Relaxed surfaces of CuNi5B6 (Amm2)

Miller indices refer to the conventional cell with roughly a = 3.0 Å, b = 8.8 Å, c = 7.4 Å. A slab's termination, or an adsorbate's site, needn't be the most stable one. Unless it was free, the lattice is the bulk crystal's, which may come from another functional.

A (131) slab (30 B, 5 Cu and 25 Ni atoms), relaxed in r2SCAN with the first 30 atoms held:
60
Lattice="6.4743 0 0 -2.8145 7.4143 0 0 0 23.0119" pbc="T T F"
B 4.774 4.298 5.907
B 1.272 1.765 5.966
Cu 3.377 2.643 6.009
B 1.613 6.693 5.965
Ni -0.011 0.172 6.135
Ni 0.271 5.097 6.149
Ni 2.552 0.229 6.395
B 4.564 0.946 6.426
Ni -0.602 2.674 6.448
B -1.645 5.962 6.371
B 1.423 3.426 6.462
Ni 2.845 5.138 6.458
B 5.773 1.031 7.822
B -0.413 6.058 7.764
B 2.582 3.545 7.855
Ni 1.346 1.83 8.088
Cu 4.715 4.3 8.084
Ni 1.61 6.766 8.094
Ni 3.906 1.892 8.426
Ni 0.727 4.332 8.509
Ni -2.3 6.781 8.481
B 2.531 0.204 8.596
B -0.544 2.597 8.649
B 2.755 5.125 8.653
B 3.779 0.318 9.846
B 0.684 2.702 9.919
B 3.963 5.224 9.944
Ni 5.776 1.033 10.078
Ni 2.695 3.511 10.063
Cu -0.407 5.977 10.071
Ni -1.203 3.584 10.442
Ni 1.877 1.065 10.516
Ni 2.091 6.035 10.548
B 3.9 1.905 10.609
B 0.821 4.305 10.653
B -2.344 6.833 10.663
B 5.151 1.998 11.873
B 2.045 4.397 11.933
Ni 4.062 5.212 12.046
B -1.149 6.918 11.976
Cu 3.756 0.267 12.092
Ni 0.667 2.739 12.079
Ni 0.132 5.255 12.437
Ni 6.252 0.31 12.511
Ni 3.235 2.748 12.461
B -1.197 3.533 12.718
B 2.208 5.972 12.744
B 1.845 1.107 12.758
B 0.026 3.631 14.124
Ni 2.008 4.381 14.106
B 3.402 6.083 14.137
Ni -1.055 6.87 14.101
B 3.073 1.156 14.203
Cu 5.109 1.925 14.395
Ni 1.162 1.954 14.447
Ni 4.576 4.415 14.375
Ni 1.485 6.898 14.386
B -0.085 0.308 14.642
B 3.175 2.84 14.6
B 0.15 5.313 14.565

A (131) slab with H added as an adsorbate (30 B, 5 Cu, 1 H and 25 Ni atoms), relaxed in r2SCAN with the first 30 atoms held:
61
Lattice="6.4743 0 0 -2.8145 7.4143 0 0 0 23.0119" pbc="T T F"
B 4.774 4.298 5.907
B 1.272 1.765 5.966
Cu 3.377 2.643 6.009
B 1.613 6.693 5.965
Ni -0.011 0.172 6.135
Ni 0.271 5.097 6.149
Ni 2.552 0.229 6.395
B 4.564 0.946 6.426
Ni -0.602 2.674 6.448
B -1.645 5.962 6.371
B 1.423 3.426 6.462
Ni 2.845 5.138 6.458
B 5.773 1.031 7.822
B -0.413 6.058 7.764
B 2.582 3.545 7.855
Ni 1.346 1.83 8.088
Cu 4.715 4.3 8.084
Ni 1.61 6.766 8.094
Ni 3.906 1.892 8.426
Ni 0.727 4.332 8.509
Ni -2.3 6.781 8.481
B 2.531 0.204 8.596
B -0.544 2.597 8.649
B 2.755 5.125 8.653
B 3.779 0.318 9.846
B 0.684 2.702 9.919
B 3.963 5.224 9.944
Ni 5.776 1.033 10.078
Ni 2.695 3.511 10.063
Cu -0.407 5.977 10.071
Ni -1.204 3.584 10.438
Ni 1.876 1.068 10.519
B 3.897 1.905 10.601
B 0.822 4.304 10.645
Ni 2.093 6.041 10.551
B -2.355 6.843 10.666
B 5.15 1.999 11.868
B 2.05 4.398 11.923
Ni 4.062 5.226 12.038
B -1.15 6.915 11.969
Cu 3.762 0.267 12.084
Ni 0.663 2.74 12.083
Ni 3.234 2.758 12.439
Ni 0.148 5.245 12.41
Ni 6.279 0.338 12.591
B 1.845 1.107 12.75
B -1.213 3.56 12.688
B 2.215 5.97 12.743
Ni -1.033 6.832 14.04
B 0.012 3.653 14.068
Ni 1.992 4.375 14.09
B 3.387 6.09 14.145
B 3.054 1.127 14.213
Cu 5.047 1.931 14.23
Ni 1.149 1.976 14.415
Ni 4.56 4.411 14.361
Ni 1.458 6.878 14.377
B 3.133 2.818 14.589
B 0.139 5.31 14.561
B 6.361 0.249 14.77
H 0.166 0.855 15.806

A (131) slab with H added as an adsorbate (30 B, 5 Cu, 1 H and 25 Ni atoms), relaxed in r2SCAN with the first 30 atoms held:
61
Lattice="6.4743 0 0 -2.8145 7.4143 0 0 0 23.0119" pbc="T T F"
B 4.774 4.298 5.907
B 1.272 1.765 5.966
Cu 3.377 2.643 6.009
B 1.613 6.693 5.965
Ni -0.011 0.172 6.135
Ni 0.271 5.097 6.149
Ni 2.552 0.229 6.395
B 4.564 0.946 6.426
Ni -0.602 2.674 6.448
B -1.645 5.962 6.371
B 1.423 3.426 6.462
Ni 2.845 5.138 6.458
B 5.773 1.031 7.822
B -0.413 6.058 7.764
B 2.582 3.545 7.855
Ni 1.346 1.83 8.088
Cu 4.715 4.3 8.084
Ni 1.61 6.766 8.094
Ni 3.906 1.892 8.426
Ni 0.727 4.332 8.509
Ni -2.3 6.781 8.481
B 2.531 0.204 8.596
B -0.544 2.597 8.649
B 2.755 5.125 8.653
B 3.779 0.318 9.846
B 0.684 2.702 9.919
B 3.963 5.224 9.944
Ni 5.776 1.033 10.078
Ni 2.695 3.511 10.063
Cu -0.407 5.977 10.071
Ni 1.88 1.067 10.513
Ni -1.203 3.588 10.45
B 3.894 1.91 10.614
B 0.822 4.308 10.646
Ni 2.09 6.032 10.554
B -2.345 6.83 10.654
B 5.155 1.998 11.867
B 2.052 4.39 11.938
B -1.144 6.922 11.963
Cu 3.761 0.284 12.091
Ni 0.672 2.744 12.063
Ni 4.052 5.218 12.059
Ni 0.127 5.268 12.406
Ni 6.266 0.308 12.487
Ni 3.264 2.77 12.517
B -1.195 3.55 12.703
B 2.192 5.988 12.733
B 1.852 1.107 12.752
B 0.015 3.627 14.113
Ni 1.951 4.398 14.062
B 3.382 6.104 14.105
Ni -1.083 6.873 14.088
B 3.043 1.187 14.186
Cu 5.115 1.887 14.243
Ni 1.12 1.947 14.431
Ni 4.568 4.438 14.375
Ni 1.452 6.888 14.375
B -0.105 0.309 14.636
B 0.108 5.312 14.553
B 3.147 2.805 14.715
H 3.618 3.474 15.671

A (131) slab with H added as an adsorbate (30 B, 5 Cu, 1 H and 25 Ni atoms), relaxed in r2SCAN with the first 30 atoms held:
61
Lattice="6.4743 0 0 -2.8145 7.4143 0 0 0 23.0119" pbc="T T F"
B -0.089 0.31 5.871
B 3.173 2.842 5.909
B 0.149 5.317 5.947
Cu 5.107 1.927 6.116
Ni 1.158 1.954 6.066
Ni 4.576 4.416 6.126
Ni 1.483 6.903 6.129
B 3.072 1.159 6.312
B 0.025 3.633 6.383
Ni 2.007 4.384 6.402
B 3.402 6.086 6.376
Ni -1.057 6.871 6.414
B 1.847 1.107 7.758
B -1.201 3.542 7.788
B 2.204 5.98 7.77
Ni 6.252 0.318 8
Ni 3.229 2.751 8.048
Ni 0.132 5.261 8.074
Cu 3.769 0.269 8.428
Ni 0.663 2.74 8.421
Ni 4.057 5.217 8.437
B 2.045 4.408 8.58
B -1.15 6.93 8.555
B 5.141 2.024 8.653
B -2.357 6.831 9.846
B 3.893 1.91 9.903
B 0.818 4.303 9.85
Ni 1.876 1.073 10.018
Ni 2.088 6.038 9.99
Ni -1.206 3.598 10.073
Ni 5.77 1.043 10.448
Ni 2.694 3.515 10.481
B 3.956 5.215 10.546
Cu -0.402 5.98 10.456
B 0.672 2.704 10.579
B 3.78 0.314 10.669
B 2.515 0.227 11.918
B -0.563 2.613 11.869
B 2.754 5.149 11.869
Ni 0.742 4.322 11.99
Ni -2.307 6.787 11.985
Ni 3.896 1.884 12.096
Ni 1.32 1.84 12.397
Cu 4.722 4.3 12.404
Ni 1.574 6.755 12.477
B 2.589 3.539 12.649
B 5.761 1.034 12.683
B -0.425 6.062 12.735
Ni 2.52 0.282 14.043
B 1.431 3.412 14.01
Ni 2.907 5.124 13.992
B 4.572 0.928 14.086
Ni -0.59 2.676 14.053
B -1.635 5.981 14.133
Ni 0.276 5.084 14.338
Ni 0.012 0.188 14.357
B 1.274 1.774 14.542
Cu 3.394 2.651 14.493
B 4.797 4.31 14.587
B 1.633 6.741 14.661
H 1.252 6.09 15.652

A (131) slab with Cl added as an adsorbate (30 B, 1 Cl, 5 Cu and 25 Ni atoms), relaxed in r2SCAN with the first 30 atoms held:
61
Lattice="6.4743 0 0 -2.8145 7.4143 0 0 0 23.0119" pbc="T T F"
B -0.089 0.31 5.871
B 3.173 2.842 5.909
B 0.149 5.317 5.947
Cu 5.107 1.927 6.116
Ni 1.158 1.954 6.066
Ni 4.576 4.416 6.126
Ni 1.483 6.903 6.129
B 3.072 1.159 6.312
B 0.025 3.633 6.383
Ni 2.007 4.384 6.402
B 3.402 6.086 6.376
Ni -1.057 6.871 6.414
B 1.847 1.107 7.758
B -1.201 3.542 7.788
B 2.204 5.98 7.77
Ni 6.252 0.318 8
Ni 3.229 2.751 8.048
Ni 0.132 5.261 8.074
Cu 3.769 0.269 8.428
Ni 0.663 2.74 8.421
Ni 4.057 5.217 8.437
B 2.045 4.408 8.58
B -1.15 6.93 8.555
B 5.141 2.024 8.653
B -2.357 6.831 9.846
B 3.893 1.91 9.903
B 0.818 4.303 9.85
Ni 1.876 1.073 10.018
Ni 2.088 6.038 9.99
Ni -1.206 3.598 10.073
Ni 5.774 1.044 10.445
Cu -0.406 5.981 10.447
Ni 2.694 3.51 10.486
B 0.673 2.697 10.573
B 3.963 5.202 10.555
B 3.773 0.33 10.66
B 2.517 0.226 11.911
B -0.556 2.62 11.868
B 2.756 5.138 11.867
Ni 0.726 4.325 11.966
Ni -2.311 6.763 11.995
Ni 3.909 1.9 12.111
Ni 1.332 1.827 12.41
Ni 1.587 6.782 12.396
Cu 4.698 4.288 12.506
B 5.781 1.032 12.672
B 2.576 3.552 12.668
B -0.436 6.069 12.732
B 4.571 0.946 14.042
Ni -0.544 2.692 13.993
Ni 2.817 5.18 13.999
Ni 2.563 0.235 14.101
B 1.42 3.455 14.076
B -1.64 5.947 14.098
Ni 0.29 5.131 14.341
Ni -0.008 0.177 14.352
B 1.283 1.778 14.532
Cu 3.356 2.62 14.468
B 1.624 6.709 14.543
B -1.641 4.4 14.902
Cl 4.522 3.959 16.617

A (131) slab with Cl added as an adsorbate (30 B, 1 Cl, 5 Cu and 25 Ni atoms), relaxed in r2SCAN with the first 30 atoms held:
61
Lattice="6.4743 0 0 -2.8145 7.4143 0 0 0 23.0119" pbc="T T F"
B 4.774 4.298 5.907
B 1.272 1.765 5.966
Cu 3.377 2.643 6.009
B 1.613 6.693 5.965
Ni -0.011 0.172 6.135
Ni 0.271 5.097 6.149
Ni 2.552 0.229 6.395
B 4.564 0.946 6.426
Ni -0.602 2.674 6.448
B -1.645 5.962 6.371
B 1.423 3.426 6.462
Ni 2.845 5.138 6.458
B 5.773 1.031 7.822
B -0.413 6.058 7.764
B 2.582 3.545 7.855
Ni 1.346 1.83 8.088
Cu 4.715 4.3 8.084
Ni 1.61 6.766 8.094
Ni 3.906 1.892 8.426
Ni 0.727 4.332 8.509
Ni -2.3 6.781 8.481
B 2.531 0.204 8.596
B -0.544 2.597 8.649
B 2.755 5.125 8.653
B 3.779 0.318 9.846
B 0.684 2.702 9.919
B 3.963 5.224 9.944
Ni 5.776 1.033 10.078
Ni 2.695 3.511 10.063
Cu -0.407 5.977 10.071
Ni -1.205 3.587 10.438
Ni 1.878 1.064 10.514
Ni 2.093 6.037 10.548
B 3.899 1.905 10.601
B 0.823 4.305 10.645
B -2.357 6.846 10.676
B 5.151 1.995 11.865
B 2.049 4.395 11.926
Ni 4.064 5.231 12.049
B -1.144 6.916 11.971
Cu 3.771 0.263 12.085
Ni 0.667 2.736 12.072
Ni 3.244 2.758 12.444
Ni 0.146 5.242 12.42
Ni 6.283 0.336 12.594
B 1.859 1.097 12.746
B -1.206 3.552 12.688
B 2.214 5.969 12.744
B 0.021 3.628 14.071
Ni 1.996 4.36 14.092
B 3.4 6.069 14.108
Ni -1.044 6.834 14.066
B 3.065 1.119 14.208
Cu 5.07 1.899 14.226
Ni 1.166 1.955 14.397
Ni 4.574 4.397 14.364
Ni 1.465 6.859 14.384
B 3.158 2.807 14.583
B 0.134 5.29 14.565
B 6.383 0.192 14.916
Cl -0.025 0.577 16.675

A (131) slab with Cl added as an adsorbate (30 B, 1 Cl, 5 Cu and 25 Ni atoms), relaxed in r2SCAN with the first 30 atoms held:
61
Lattice="6.4743 0 0 -2.8145 7.4143 0 0 0 23.0119" pbc="T T F"
B -0.089 0.31 5.871
B 3.173 2.842 5.909
B 0.149 5.317 5.947
Cu 5.107 1.927 6.116
Ni 1.158 1.954 6.066
Ni 4.576 4.416 6.126
Ni 1.483 6.903 6.129
B 3.072 1.159 6.312
B 0.025 3.633 6.383
Ni 2.007 4.384 6.402
B 3.402 6.086 6.376
Ni -1.057 6.871 6.414
B 1.847 1.107 7.758
B -1.201 3.542 7.788
B 2.204 5.98 7.77
Ni 6.252 0.318 8
Ni 3.229 2.751 8.048
Ni 0.132 5.261 8.074
Cu 3.769 0.269 8.428
Ni 0.663 2.74 8.421
Ni 4.057 5.217 8.437
B 2.045 4.408 8.58
B -1.15 6.93 8.555
B 5.141 2.024 8.653
B -2.357 6.831 9.846
B 3.893 1.91 9.903
B 0.818 4.303 9.85
Ni 1.876 1.073 10.018
Ni 2.088 6.038 9.99
Ni -1.206 3.598 10.073
Ni 5.771 1.048 10.446
Ni 2.696 3.512 10.479
B 3.955 5.214 10.543
Cu -0.403 5.983 10.455
B 0.673 2.706 10.582
B 3.784 0.313 10.677
B 2.514 0.231 11.919
B -0.558 2.617 11.872
B 2.756 5.155 11.865
Ni 0.743 4.33 11.985
Ni -2.311 6.793 11.985
Ni 3.898 1.884 12.106
Ni 1.325 1.848 12.407
Cu 4.717 4.304 12.401
Ni 1.573 6.763 12.473
B 2.592 3.555 12.649
B 5.763 1.038 12.687
B -0.425 6.075 12.736
B 1.431 3.441 14.01
Ni 2.906 5.164 13.986
Ni 2.546 0.284 14.06
B 4.577 0.949 14.068
Ni -0.584 2.695 14.051
B -1.636 5.996 14.131
Ni 0.273 5.111 14.327
Ni 0.019 0.209 14.359
B 1.292 1.795 14.544
Cu 3.389 2.67 14.503
B 4.788 4.325 14.573
B 1.665 6.786 14.818
Cl 1.411 6.287 16.54
